Relaxed structures: CuSbTe

Films of CuSbTe were cut with (001), (010), (100) or (110) faces. Each has the bulk's composition, and bare surfaces. Indices refer to the conventional cell of the ordered crystal (Pnma). The in-plane lattice was held at the bulk's, and all atoms relaxed.

The (001) surface of CuSbTe (Pnma), 9.0 Å film, relaxed in PBEsol:
18
Lattice="12.8161 0 0 0 4.3152 0 0 0 20.9693" pbc="T T F"
Sb 0.317 1.079 6.563
Te 3.978 1.079 6.697
Cu 8.82 1.079 7.412
Sb 6.441 1.079 7.922
Cu 2.115 1.079 8.348
Te 11.037 1.079 8.372
Cu 10.553 3.236 9.643
Te 2.194 3.236 9.724
Sb 6.166 3.236 9.792
Te 8.602 3.236 11.245
Sb 12.574 3.236 11.177
Cu 4.145 3.236 11.326
Te 4.629 1.079 12.597
Cu 8.523 1.079 12.621
Sb 0.032 1.079 13.047
Cu 2.412 1.079 13.557
Te 10.386 1.079 14.273
Sb 6.725 1.079 14.406

The (001) surface of CuSbTe (Pnma), 9.0 Å film, relaxed in r2SCAN:
18
Lattice="12.9349 0 0 0 4.335 0 0 0 20.9693" pbc="T T F"
Sb 0.291 1.084 6.541
Te 4.062 1.084 6.652
Cu 8.869 1.084 7.317
Sb 6.496 1.084 7.91
Cu 2.147 1.084 8.29
Te 11.089 1.084 8.307
Cu 10.677 3.251 9.648
Te 2.218 3.251 9.727
Sb 6.251 3.251 9.795
Te 8.685 3.251 11.242
Sb 12.718 3.251 11.174
Cu 4.209 3.251 11.321
Te 4.621 1.084 12.662
Cu 8.614 1.084 12.679
Sb 0.028 1.084 13.059
Cu 2.402 1.084 13.653
Te 10.53 1.084 14.318
Sb 6.759 1.084 14.428

The (010) surface of CuSbTe (Pnma), 8.6 Å film, relaxed in PBEsol:
24
Lattice="6.0088 0 0 0 12.8161 0 0 0 19.4731" pbc="T T F"
Sb 2.371 0.439 6.441
Te 2.436 4.718 6.387
Sb 0.633 6.848 6.441
Te 0.568 11.126 6.387
Cu 1.412 2.629 7.334
Cu 1.592 9.037 7.334
Te 5.233 2.309 8.567
Sb 5.027 6.151 8.616
Te 3.78 8.717 8.567
Sb 3.986 12.559 8.616
Cu 3.372 4.137 8.658
Cu 5.641 10.545 8.658
Cu 0.368 2.271 10.815
Cu 2.637 8.68 10.815
Sb 2.023 0.257 10.857
Te 2.229 4.1 10.906
Sb 0.982 6.665 10.857
Te 0.776 10.508 10.906
Cu 4.416 3.779 12.139
Cu 4.597 10.187 12.139
Sb 5.375 5.969 13.032
Sb 3.638 12.377 13.032
Te 5.44 1.69 13.086
Te 3.573 8.098 13.086

The (010) surface of CuSbTe (Pnma), 8.6 Å film, relaxed in r2SCAN:
24
Lattice="6.0874 0 0 0 12.9349 0 0 0 19.4731" pbc="T T F"
Sb 2.311 0.24 6.333
Sb 0.732 6.707 6.333
Te 2.423 4.47 6.388
Te 0.62 10.938 6.388
Cu 1.186 2.401 7.125
Cu 1.858 8.869 7.125
Te 5.247 2.254 8.61
Sb 5.202 6.207 8.573
Te 3.884 8.721 8.61
Sb 3.929 12.675 8.573
Cu 3.513 4.256 8.677
Cu 5.618 10.723 8.677
Cu 0.47 2.212 10.796
Cu 2.574 8.679 10.796
Sb 2.159 0.26 10.9
Te 2.204 4.214 10.863
Sb 0.885 6.728 10.9
Te 0.84 10.681 10.863
Cu 4.23 4.066 12.348
Cu 4.901 10.533 12.348
Te 5.467 1.997 13.085
Sb 5.355 6.228 13.14
Te 3.664 8.465 13.085
Sb 3.776 12.695 13.14

The (100) surface of CuSbTe (Pnma), 12.8 Å film, relaxed in PBEsol:
12
Lattice="4.3152 0 0 0 6.0088 0 0 0 23.9622" pbc="T T F"
Te 3.236 5.12 6.475
Cu 1.079 0.188 7.044
Sb 1.079 2.207 8.515
Sb 3.236 4.032 9.055
Te 1.079 0.895 11.015
Cu 3.236 5.585 11.053
Cu 1.079 2.58 12.909
Te 3.236 3.899 12.947
Sb 1.079 1.027 14.907
Sb 3.236 5.211 15.447
Cu 3.236 3.193 16.918
Te 1.079 2.116 17.487

The (100) surface of CuSbTe (Pnma), 12.8 Å film, relaxed in r2SCAN:
12
Lattice="4.335 0 0 0 6.0874 0 0 0 23.9622" pbc="T T F"
Te 3.251 5.189 6.432
Cu 1.084 0.214 7
Sb 1.084 2.229 8.503
Sb 3.251 4.075 9.006
Te 1.084 0.915 11.003
Cu 3.251 5.639 11.024
Cu 1.084 2.596 12.938
Te 3.251 3.959 12.959
Sb 1.084 1.031 14.957
Sb 3.251 5.273 15.459
Cu 3.251 3.258 16.962
Te 1.084 2.145 17.53

The (110) surface of CuSbTe (Pnma), 8.2 Å film, relaxed in PBEsol:
24
Lattice="13.523 0 0 0 6.0088 0 0 0 20.9893" pbc="T T F"
Te 8.115 1.494 6.99
Te 4.294 4.337 7.033
Sb 13.501 4.573 7.756
Sb 6.903 5.101 8.061
Cu 10.014 1.121 8.536
Cu 2.35 4.71 8.584
Sb 12.128 2.434 9.018
Cu 8.329 3.078 9.022
Cu 3.992 2.964 9.108
Sb 5.03 0.709 9.467
Te 0.644 0.47 9.808
Te 9.779 5.061 9.959
Te 7.062 2.057 11.03
Te 2.674 3.475 11.181
Sb 11.811 3.713 11.523
Cu 12.849 5.968 11.881
Cu 8.512 0.074 11.968
Sb 4.713 5.439 11.971
Cu 0.968 1.706 12.405
Cu 6.827 4.125 12.453
Sb 9.939 2.096 12.929
Sb 3.34 1.569 13.233
Te 12.547 1.333 13.957
Te 8.726 4.499 13.999
